Relaxed structures from a DFT study of CCHCHCO adsorbed on Ir(211)

They can include metastable forms and reference structures, such as a clean host or a free molecule. Learned potentials proposed many of the starting structures, and made any amorphous part.

A slab (C4H2Ir72O), relaxed in rev-vdW-DF2 with the first 36 atoms held:
79
Lattice="10.5678 0 0 -2.1136 10.3543 0 0 0 25" pbc="T T F"
Ir 9.511 0.863 6
Ir 7.397 2.589 6
Ir 5.284 4.314 6
Ir 3.17 6.04 6
Ir 1.057 7.766 6
Ir -1.057 9.492 6
Ir 3.523 0 6.788
Ir 1.409 1.726 6.788
Ir -0.705 3.451 6.788
Ir 7.75 5.177 6.788
Ir 5.636 6.903 6.788
Ir 3.523 8.629 6.788
Ir 5.988 0.863 7.575
Ir 3.875 2.589 7.575
Ir 1.761 4.314 7.575
Ir -0.352 6.04 7.575
Ir 8.102 7.766 7.575
Ir 5.988 9.492 7.575
Ir 0 0 8.363
Ir 8.454 1.726 8.363
Ir 6.341 3.451 8.363
Ir 4.227 5.177 8.363
Ir 2.114 6.903 8.363
Ir 0 8.629 8.363
Ir 2.466 0.863 9.151
Ir 0.352 2.589 9.151
Ir 8.806 4.314 9.151
Ir 6.693 6.04 9.151
Ir 4.579 7.766 9.151
Ir 2.466 9.492 9.151
Ir 7.045 0 9.938
Ir 4.932 1.726 9.938
Ir 2.818 3.451 9.938
Ir 0.705 5.177 9.938
Ir -1.409 6.903 9.938
Ir 7.045 8.629 9.938
Ir 9.498 0.843 10.719
Ir 7.384 2.57 10.72
Ir 5.267 4.301 10.716
Ir 3.16 6.027 10.721
Ir 1.045 7.747 10.719
Ir -1.078 9.47 10.722
Ir 1.385 1.711 11.472
Ir 9.857 3.434 11.471
Ir 7.731 5.154 11.451
Ir 5.623 6.887 11.452
Ir 3.506 8.609 11.455
Ir 1.384 10.333 11.456
Ir 3.862 2.595 12.248
Ir 5.994 0.873 12.255
Ir 1.777 4.327 12.253
Ir -0.346 6.038 12.265
Ir 8.131 7.754 12.301
Ir 6 9.491 12.26
Ir 6.326 3.454 13.138
Ir 4.224 5.185 13.148
Ir 2.11 6.901 13.138
Ir 0.004 8.621 13.128
Ir 0.005 0.001 13.154
Ir 8.461 1.733 13.156
Ir 2.475 0.814 13.771
Ir 8.736 4.305 13.755
Ir 6.673 6.037 13.775
Ir 4.562 7.761 13.78
Ir 2.466 9.49 13.78
Ir 0.31 2.522 13.858
Ir 4.876 1.664 14.499
Ir 6.965 8.577 14.506
Ir 4.876 10.288 14.501
Ir 2.843 3.379 14.558
Ir 0.61 5.153 14.599
Ir 9.092 6.876 14.563
C 1.12 3.4 15.54
C -0.194 5.407 16.404
O -1.048 6.348 16.563
C 0.727 3.303 16.925
C 0.058 4.394 17.409
H 0.941 2.409 17.514
H -0.344 4.482 18.42

A slab (C4H2Ir72O), relaxed in rev-vdW-DF2 with the first 36 atoms held:
79
Lattice="10.5678 0 0 -2.1136 10.3543 0 0 0 25" pbc="T T F"
Ir 9.511 0.863 6
Ir 7.397 2.589 6
Ir 5.284 4.314 6
Ir 3.17 6.04 6
Ir 1.057 7.766 6
Ir -1.057 9.492 6
Ir 3.523 0 6.788
Ir 1.409 1.726 6.788
Ir -0.705 3.451 6.788
Ir 7.75 5.177 6.788
Ir 5.636 6.903 6.788
Ir 3.523 8.629 6.788
Ir 5.988 0.863 7.575
Ir 3.875 2.589 7.575
Ir 1.761 4.314 7.575
Ir -0.352 6.04 7.575
Ir 8.102 7.766 7.575
Ir 5.988 9.492 7.575
Ir 0 0 8.363
Ir 8.454 1.726 8.363
Ir 6.341 3.451 8.363
Ir 4.227 5.177 8.363
Ir 2.114 6.903 8.363
Ir 0 8.629 8.363
Ir 2.466 0.863 9.151
Ir 0.352 2.589 9.151
Ir 8.806 4.314 9.151
Ir 6.693 6.04 9.151
Ir 4.579 7.766 9.151
Ir 2.466 9.492 9.151
Ir 7.045 0 9.938
Ir 4.932 1.726 9.938
Ir 2.818 3.451 9.938
Ir 0.705 5.177 9.938
Ir -1.409 6.903 9.938
Ir 7.045 8.629 9.938
Ir 9.496 0.843 10.717
Ir 7.383 2.57 10.714
Ir 5.267 4.298 10.723
Ir 3.154 6.024 10.716
Ir 1.037 7.747 10.716
Ir -1.074 9.471 10.719
Ir 1.394 1.708 11.462
Ir 9.849 3.428 11.46
Ir 7.732 5.153 11.46
Ir 5.613 6.883 11.462
Ir 3.497 8.61 11.459
Ir 1.389 10.341 11.461
Ir 5.99 0.881 12.257
Ir 3.871 2.603 12.268
Ir 1.77 4.318 12.273
Ir -0.325 6.036 12.295
Ir 8.112 7.768 12.259
Ir 5.984 9.511 12.26
Ir 8.453 1.735 13.141
Ir 6.346 3.452 13.126
Ir 4.223 5.182 13.135
Ir 2.116 6.903 13.122
Ir 0.009 8.633 13.143
Ir -0.001 0.007 13.157
Ir 2.43 0.826 13.767
Ir 0.33 2.561 13.775
Ir 8.791 4.313 13.775
Ir 6.677 6.042 13.78
Ir 4.571 7.767 13.782
Ir 2.461 9.482 13.774
Ir 0.642 5.143 14.539
Ir 9.075 6.849 14.503
Ir 6.982 8.571 14.499
Ir 4.863 10.295 14.503
Ir 4.887 1.661 14.582
Ir 2.763 3.455 14.682
C 4.132 2.66 15.976
C 2.207 4.19 16.459
O 1.189 4.964 16.526
C 4.049 3.029 17.345
C 2.992 3.856 17.627
H 4.768 2.673 18.085
H 2.733 4.238 18.616

A slab (C4H2Ir72O), relaxed in rev-vdW-DF2 with the first 36 atoms held:
79
Lattice="10.5678 0 0 -2.1136 10.3543 0 0 0 25" pbc="T T F"
Ir 9.511 0.863 6
Ir 7.397 2.589 6
Ir 5.284 4.314 6
Ir 3.17 6.04 6
Ir 1.057 7.766 6
Ir -1.057 9.492 6
Ir 3.523 0 6.788
Ir 1.409 1.726 6.788
Ir -0.705 3.451 6.788
Ir 7.75 5.177 6.788
Ir 5.636 6.903 6.788
Ir 3.523 8.629 6.788
Ir 5.988 0.863 7.575
Ir 3.875 2.589 7.575
Ir 1.761 4.314 7.575
Ir -0.352 6.04 7.575
Ir 8.102 7.766 7.575
Ir 5.988 9.492 7.575
Ir 0 0 8.363
Ir 8.454 1.726 8.363
Ir 6.341 3.451 8.363
Ir 4.227 5.177 8.363
Ir 2.114 6.903 8.363
Ir 0 8.629 8.363
Ir 2.466 0.863 9.151
Ir 0.352 2.589 9.151
Ir 8.806 4.314 9.151
Ir 6.693 6.04 9.151
Ir 4.579 7.766 9.151
Ir 2.466 9.492 9.151
Ir 7.045 0 9.938
Ir 4.932 1.726 9.938
Ir 2.818 3.451 9.938
Ir 0.705 5.177 9.938
Ir -1.409 6.903 9.938
Ir 7.045 8.629 9.938
Ir 9.5 0.842 10.717
Ir 7.384 2.571 10.72
Ir 5.263 4.289 10.718
Ir 3.158 6.012 10.713
Ir 1.045 7.75 10.713
Ir -1.076 9.483 10.709
Ir 1.374 1.687 11.481
Ir 9.845 3.429 11.455
Ir 7.731 5.154 11.465
Ir 5.618 6.873 11.463
Ir 3.511 8.598 11.456
Ir 1.39 10.331 11.455
Ir 8.098 7.763 12.215
Ir 6.007 0.867 12.252
Ir 3.875 2.599 12.258
Ir 1.744 4.338 12.304
Ir -0.348 6.044 12.254
Ir 6.002 9.494 12.261
Ir 8.481 1.709 13.142
Ir 4.232 5.175 13.139
Ir 2.104 6.901 13.103
Ir 0.029 8.642 13.082
Ir 6.364 3.451 13.154
Ir -2.061 10.343 13.347
Ir 2.526 0.877 13.793
Ir 0.341 2.609 13.8
Ir 8.787 4.283 13.776
Ir 6.662 6.014 13.773
Ir 4.537 7.734 13.779
Ir 2.487 9.487 13.779
Ir 4.912 1.668 14.503
Ir 2.789 3.386 14.513
Ir -1.4 6.931 14.543
Ir 6.958 8.543 14.521
Ir 4.882 10.266 14.499
Ir 0.656 5.126 14.566
C -1.681 9.035 14.959
C -0.271 7.106 16.152
C -1.029 9.36 16.222
O 0.581 6.183 16.408
H 1.009 0.02 16.626
C -0.331 8.369 16.859
H 0.21 8.513 17.796

A slab (C4H2Ir72O), relaxed in rev-vdW-DF2 with the first 36 atoms held:
79
Lattice="10.5678 0 0 -2.1136 10.3543 0 0 0 25" pbc="T T F"
Ir 9.511 0.863 6
Ir 7.397 2.589 6
Ir 5.284 4.314 6
Ir 3.17 6.04 6
Ir 1.057 7.766 6
Ir -1.057 9.492 6
Ir 3.523 0 6.788
Ir 1.409 1.726 6.788
Ir -0.705 3.451 6.788
Ir 7.75 5.177 6.788
Ir 5.636 6.903 6.788
Ir 3.523 8.629 6.788
Ir 5.988 0.863 7.575
Ir 3.875 2.589 7.575
Ir 1.761 4.314 7.575
Ir -0.352 6.04 7.575
Ir 8.102 7.766 7.575
Ir 5.988 9.492 7.575
Ir 0 0 8.363
Ir 8.454 1.726 8.363
Ir 6.341 3.451 8.363
Ir 4.227 5.177 8.363
Ir 2.114 6.903 8.363
Ir 0 8.629 8.363
Ir 2.466 0.863 9.151
Ir 0.352 2.589 9.151
Ir 8.806 4.314 9.151
Ir 6.693 6.04 9.151
Ir 4.579 7.766 9.151
Ir 2.466 9.492 9.151
Ir 7.045 0 9.938
Ir 4.932 1.726 9.938
Ir 2.818 3.451 9.938
Ir 0.705 5.177 9.938
Ir -1.409 6.903 9.938
Ir 7.045 8.629 9.938
Ir 9.51 0.862 10.701
Ir 7.383 2.571 10.716
Ir 5.273 4.303 10.712
Ir 3.157 6.022 10.716
Ir 1.029 7.755 10.694
Ir -1.079 9.48 10.709
Ir 1.388 10.333 11.449
Ir 1.396 1.707 11.464
Ir 9.848 3.429 11.458
Ir 7.737 5.152 11.459
Ir 5.613 6.879 11.47
Ir 3.509 8.596 11.464
Ir 3.899 2.617 12.248
Ir 6.005 9.51 12.242
Ir 5.996 0.871 12.256
Ir 1.763 4.303 12.268
Ir -0.327 6.041 12.264
Ir 8.102 7.772 12.256
Ir 8.445 1.73 13.143
Ir 6.34 3.464 13.132
Ir 2.077 6.92 13.111
Ir 0.001 8.63 13.128
Ir 8.447 10.35 13.136
Ir 4.224 5.137 13.314
Ir 2.451 0.81 13.768
Ir 0.306 2.55 13.784
Ir 8.825 4.31 13.787
Ir 6.732 6.009 13.79
Ir 2.442 9.522 13.779
Ir 4.576 7.773 13.895
Ir 4.882 1.65 14.497
Ir 9.103 6.855 14.501
Ir 6.992 8.548 14.497
Ir 4.871 10.293 14.494
Ir 2.724 3.266 14.551
Ir 0.644 5.116 14.615
C 3.359 6.384 14.662
C 2.367 6.303 15.716
H 2.031 7.27 16.106
C 2.758 3.902 16.441
C 1.925 5.14 16.425
H 1.32 5.301 17.326
O 3.218 3.35 17.412

A slab (C4H2Ir72O), relaxed in rev-vdW-DF2 with the first 36 atoms held:
79
Lattice="10.5678 0 0 -2.1136 10.3543 0 0 0 25" pbc="T T F"
Ir 9.511 0.863 6
Ir 7.397 2.589 6
Ir 5.284 4.314 6
Ir 3.17 6.04 6
Ir 1.057 7.766 6
Ir -1.057 9.492 6
Ir 3.523 0 6.788
Ir 1.409 1.726 6.788
Ir -0.705 3.451 6.788
Ir 7.75 5.177 6.788
Ir 5.636 6.903 6.788
Ir 3.523 8.629 6.788
Ir 5.988 0.863 7.575
Ir 3.875 2.589 7.575
Ir 1.761 4.314 7.575
Ir -0.352 6.04 7.575
Ir 8.102 7.766 7.575
Ir 5.988 9.492 7.575
Ir 0 0 8.363
Ir 8.454 1.726 8.363
Ir 6.341 3.451 8.363
Ir 4.227 5.177 8.363
Ir 2.114 6.903 8.363
Ir 0 8.629 8.363
Ir 2.466 0.863 9.151
Ir 0.352 2.589 9.151
Ir 8.806 4.314 9.151
Ir 6.693 6.04 9.151
Ir 4.579 7.766 9.151
Ir 2.466 9.492 9.151
Ir 7.045 0 9.938
Ir 4.932 1.726 9.938
Ir 2.818 3.451 9.938
Ir 0.705 5.177 9.938
Ir -1.409 6.903 9.938
Ir 7.045 8.629 9.938
Ir 9.507 0.86 10.7
Ir 7.383 2.57 10.713
Ir 5.273 4.296 10.71
Ir 3.16 6.025 10.711
Ir 1.027 7.756 10.688
Ir -1.078 9.48 10.71
Ir 1.39 10.335 11.449
Ir 1.392 1.709 11.466
Ir 9.853 3.426 11.462
Ir 7.738 5.15 11.459
Ir 5.611 6.878 11.475
Ir 3.511 8.599 11.462
Ir 6.007 9.505 12.245
Ir 5.997 0.874 12.26
Ir 3.874 2.617 12.274
Ir 1.763 4.307 12.252
Ir -0.322 6.031 12.267
Ir 8.104 7.772 12.256
Ir 8.448 1.729 13.138
Ir 6.339 3.466 13.127
Ir 2.082 6.928 13.103
Ir 0.001 8.629 13.123
Ir 8.45 10.352 13.14
Ir 4.225 5.153 13.286
Ir 2.449 0.801 13.765
Ir 0.314 2.557 13.795
Ir 8.814 4.303 13.784
Ir 6.738 6.013 13.79
Ir 2.444 9.514 13.776
Ir 4.57 7.772 13.908
Ir 4.898 1.629 14.498
Ir 9.115 6.843 14.497
Ir 6.997 8.545 14.499
Ir 4.873 10.292 14.496
Ir 2.794 3.269 14.58
Ir 0.658 5.158 14.583
C 3.338 6.379 14.655
C 2.373 6.138 15.721
C 2.13 4.819 16.272
H 2.029 7.016 16.28
C 3.295 3.838 16.361
H 1.447 4.717 17.125
O 4.09 3.642 17.236
